Relaxed structures: Cmcm NbB(010) on F-43m InP(110)

9 cells of NbB(010) on 4 of InP(110), with [10-3] along [1-1-1]; the film is strained by +3.2% and +1.3% in the plane and −0.9% along its normal. The learned potential PET-MAD placed the film on the substrate, for up to three pairs of terminations. DFT then relaxed up to 6 Å on each side of the interface, with the rest of the substrate held and the rest of the film rigid, and the same atoms of each slab alone.

The interface (54 B, 44 In, 54 Nb and 44 P atoms), relaxed in r2SCAN+rVV10:
196
Lattice="8.3241 5.886 0 -8.3241 5.886 0 0 0 48" pbc="T T F"
P -2.083 4.235 6.967
P 2.079 4.235 6.967
P -2.083 10.121 6.967
P 2.079 10.121 6.967
In -4.165 5.468 7.628
In -0.003 5.468 7.628
In 4.159 5.468 7.628
In -0.003 11.354 7.628
In -2.079 2.93 9.187
In 2.084 2.93 9.187
In -2.079 8.816 9.187
In 2.084 8.816 9.187
P 0.002 1.466 9.287
P -4.16 7.352 9.287
P 0.002 7.352 9.287
P 4.164 7.352 9.287
P -2.08 4.383 11.321
P 2.082 4.383 11.321
P -2.08 10.269 11.321
P 2.082 10.269 11.321
In -4.16 5.865 11.381
In 0.002 5.865 11.381
In 4.164 5.865 11.381
In 0.002 11.752 11.381
P 0 1.472 13.427
In -2.081 2.943 13.427
In 2.081 2.943 13.427
P -4.162 7.357 13.427
P 0 7.358 13.427
P 4.162 7.357 13.427
In -2.081 8.829 13.427
In 2.081 8.829 13.427
In 0 0 15.508
P -6.243 4.414 15.508
P -2.081 4.415 15.508
P 2.081 4.415 15.508
P 6.243 4.414 15.508
In -4.162 5.886 15.508
In 0 5.886 15.508
In 4.162 5.886 15.508
P 0 1.472 17.589
In -2.081 2.943 17.589
In 2.081 2.943 17.589
P -4.162 7.357 17.589
P 0 7.358 17.589
P 4.162 7.357 17.589
In -2.081 8.829 17.589
In 2.081 8.829 17.589
In 0 0 19.67
P -6.243 4.414 19.67
P -2.081 4.415 19.67
P 2.081 4.415 19.67
P 6.243 4.414 19.67
In -4.162 5.886 19.67
In 0 5.886 19.67
In 4.162 5.886 19.67
P 0 1.472 21.751
In -2.081 2.943 21.751
In 2.081 2.943 21.751
P -4.162 7.357 21.751
P 0 7.358 21.751
P 4.162 7.357 21.751
In -2.081 8.829 21.751
In 2.081 8.829 21.751
P 6.19 4.39 23.8
P -6.269 4.459 23.831
In -4.123 5.814 23.762
In 0 5.886 23.841
In 4.145 5.895 23.826
In 8.241 5.872 23.809
P -2.042 4.368 23.883
P 2.059 4.381 23.869
In 2.038 2.687 25.795
P -4.061 7.295 25.795
P -0.013 7.482 25.848
P 4.175 7.454 25.842
P -0.101 1.263 26.014
In 2.099 8.96 25.977
In -2.002 3.04 26.105
In -2.1 9.022 26.05
In 6.886 5.664 27.654
In 3.724 5.86 27.778
P 2.224 3.756 28.033
In -4.686 6.377 28.063
In 0.551 6.518 28.069
P -1.683 4.048 28.672
P 2.086 9.414 28.674
P -2.485 8.787 28.894
Nb 3.468 2.652 29.995
Nb -3.913 3.869 30.037
Nb 0.67 4.458 30.003
Nb -2.06 6.449 30.041
Nb -1.212 1.933 30.064
Nb 5.403 5.207 30.081
Nb -6.662 5.747 30.057
Nb 2.553 7.237 30.092
Nb -0.191 9.11 30.072
B 1.136 2.216 30.835
B -1.595 4.191 30.949
B 3.031 4.875 30.873
B 7.689 5.484 30.883
B -4.361 6.146 30.88
B 0.235 6.824 30.886
B 4.868 7.501 30.867
B -2.539 8.769 30.944
B 2.103 9.44 30.972
B 0.241 0.922 31.792
B -2.53 2.892 31.836
B 2.09 3.547 31.792
B -5.287 4.847 31.837
B -0.674 5.505 31.825
B 3.953 6.166 31.811
B -3.454 7.449 31.831
B 1.16 8.125 31.853
B -1.591 10.082 31.856
Nb -5.774 7.142 32.541
Nb -0.21 3.208 32.581
Nb 4.39 3.876 32.589
Nb -2.985 5.176 32.585
Nb 1.63 5.83 32.555
Nb 6.268 6.486 32.574
Nb -1.137 7.779 32.583
Nb 3.488 8.445 32.599
Nb 0.715 10.412 32.604
Nb 0.25 0.928 34.409
Nb -2.524 2.888 34.416
Nb 2.096 3.543 34.407
Nb -5.302 4.856 34.415
Nb -0.678 5.504 34.416
Nb 3.947 6.157 34.412
Nb -3.453 7.465 34.409
Nb 1.173 8.118 34.415
Nb -1.606 10.082 34.413
B -0.215 3.215 35.139
B 4.41 3.869 35.139
B -2.99 5.176 35.139
B 1.635 5.83 35.139
B 6.259 6.484 35.139
B -5.764 7.138 35.139
B -1.14 7.793 35.139
B 3.485 8.447 35.139
B 0.71 10.409 35.139
B -1.14 1.908 36.181
B 3.485 2.562 36.181
B -3.914 3.87 36.181
B 0.71 4.524 36.181
B 5.334 5.178 36.181
B -6.689 5.832 36.181
B -2.065 6.486 36.181
B 2.56 7.14 36.181
B -0.215 9.102 36.181
Nb 1.172 2.235 36.9
Nb -1.602 4.197 36.9
Nb 3.022 4.851 36.9
Nb 7.647 5.505 36.9
Nb -4.377 6.159 36.9
Nb 0.248 6.813 36.9
Nb 4.872 7.467 36.9
Nb -2.527 8.775 36.9
Nb 2.097 9.429 36.9
Nb -1.139 1.905 38.725
Nb 3.485 2.559 38.725
Nb -3.914 3.867 38.725
Nb 0.711 4.521 38.725
Nb 5.335 5.175 38.725
Nb -6.689 5.829 38.725
Nb -2.064 6.483 38.725
Nb 2.56 7.137 38.725
Nb -0.214 9.099 38.725
B 1.172 2.233 39.452
B -1.602 4.195 39.452
B 3.022 4.849 39.452
B 7.647 5.503 39.452
B -4.377 6.157 39.452
B 0.247 6.811 39.452
B 4.872 7.465 39.452
B -2.527 8.773 39.452
B 2.097 9.427 39.452
B 0.248 0.923 40.441
B -2.527 2.885 40.441
B 2.098 3.539 40.441
B -5.302 4.847 40.441
B -0.677 5.501 40.441
B 3.947 6.155 40.441
B -3.452 7.463 40.441
B 1.173 8.117 40.441
B -1.602 10.079 40.441
Nb -0.217 3.213 41.137
Nb 4.407 3.867 41.137
Nb -2.992 5.175 41.137
Nb 1.632 5.829 41.137
Nb 6.257 6.483 41.137
Nb -5.767 7.137 41.137
Nb -1.142 7.791 41.137
Nb 3.482 8.445 41.137
Nb 0.708 10.407 41.137

The strained slab of Cmcm NbB(010) alone (54 B and 54 Nb atoms), relaxed in r2SCAN+rVV10:
108
Lattice="8.3241 5.886 0 -8.3241 5.886 0 0 0 24" pbc="T T F"
Nb -1.163 1.885 6.468
Nb 3.46 2.54 6.468
Nb -3.939 3.847 6.468
Nb 0.686 4.501 6.468
Nb 5.31 5.155 6.468
Nb -6.714 5.81 6.468
Nb -2.088 6.464 6.468
Nb 2.537 7.118 6.468
Nb -0.24 9.08 6.468
B 1.148 2.213 7.194
B -1.626 4.174 7.193
B 2.998 4.829 7.194
B 7.622 5.483 7.194
B -4.401 6.137 7.193
B 0.224 6.79 7.193
B 4.848 7.444 7.193
B -2.552 8.753 7.194
B 2.073 9.407 7.193
B 0.224 0.905 8.16
B -2.551 2.867 8.159
B 2.073 3.521 8.159
B -5.326 4.829 8.158
B -0.701 5.483 8.158
B 3.924 6.137 8.159
B -3.476 7.445 8.159
B 1.148 8.099 8.158
B -1.626 10.061 8.159
Nb -0.239 3.194 8.907
Nb 4.386 3.848 8.907
Nb -3.013 5.156 8.906
Nb 1.611 5.81 8.907
Nb 6.236 6.464 8.907
Nb -5.788 7.118 8.907
Nb -1.164 7.772 8.907
Nb 3.461 8.426 8.907
Nb 0.686 10.388 8.907
Nb 0.224 0.905 10.761
Nb -2.551 2.867 10.761
Nb 2.073 3.521 10.761
Nb -5.326 4.829 10.76
Nb -0.701 5.483 10.76
Nb 3.923 6.137 10.761
Nb -3.476 7.445 10.761
Nb 1.149 8.099 10.76
Nb -1.626 10.061 10.761
B -0.239 3.193 11.48
B 4.386 3.847 11.48
B -3.013 5.155 11.48
B 1.611 5.809 11.48
B 6.236 6.463 11.48
B -5.788 7.117 11.48
B -1.164 7.771 11.48
B 3.461 8.425 11.48
B 0.686 10.387 11.48
B -1.164 1.887 12.523
B 3.461 2.541 12.523
B -3.938 3.849 12.523
B 0.686 4.503 12.523
B 5.311 5.157 12.523
B -6.713 5.811 12.523
B -2.088 6.465 12.523
B 2.536 7.119 12.523
B -0.239 9.081 12.523
Nb 1.149 2.214 13.241
Nb -1.626 4.176 13.241
Nb 2.998 4.83 13.241
Nb 7.623 5.484 13.241
Nb -4.401 6.138 13.241
Nb 0.224 6.792 13.241
Nb 4.848 7.446 13.241
Nb -2.551 8.754 13.241
Nb 2.074 9.408 13.241
Nb -1.163 1.884 15.067
Nb 3.461 2.538 15.067
Nb -3.938 3.846 15.067
Nb 0.687 4.5 15.067
Nb 5.311 5.154 15.067
Nb -6.712 5.808 15.067
Nb -2.088 6.462 15.067
Nb 2.537 7.116 15.067
Nb -0.238 9.078 15.067
B 1.149 2.212 15.794
B -1.626 4.174 15.794
B 2.999 4.828 15.794
B 7.623 5.482 15.794
B -4.401 6.136 15.794
B 0.224 6.79 15.794
B 4.848 7.444 15.794
B -2.551 8.752 15.794
B 2.074 9.406 15.794
B 0.224 0.902 16.782
B -2.551 2.864 16.782
B 2.074 3.518 16.782
B -5.325 4.826 16.782
B -0.701 5.48 16.782
B 3.924 6.134 16.782
B -3.476 7.442 16.782
B 1.149 8.096 16.782
B -1.626 10.058 16.782
Nb -0.241 3.192 17.478
Nb 4.383 3.845 17.478
Nb -3.016 5.154 17.478
Nb 1.609 5.808 17.478
Nb 6.233 6.462 17.478
Nb -5.79 7.116 17.478
Nb -1.166 7.769 17.478
Nb 3.458 8.424 17.478
Nb 0.684 10.386 17.478
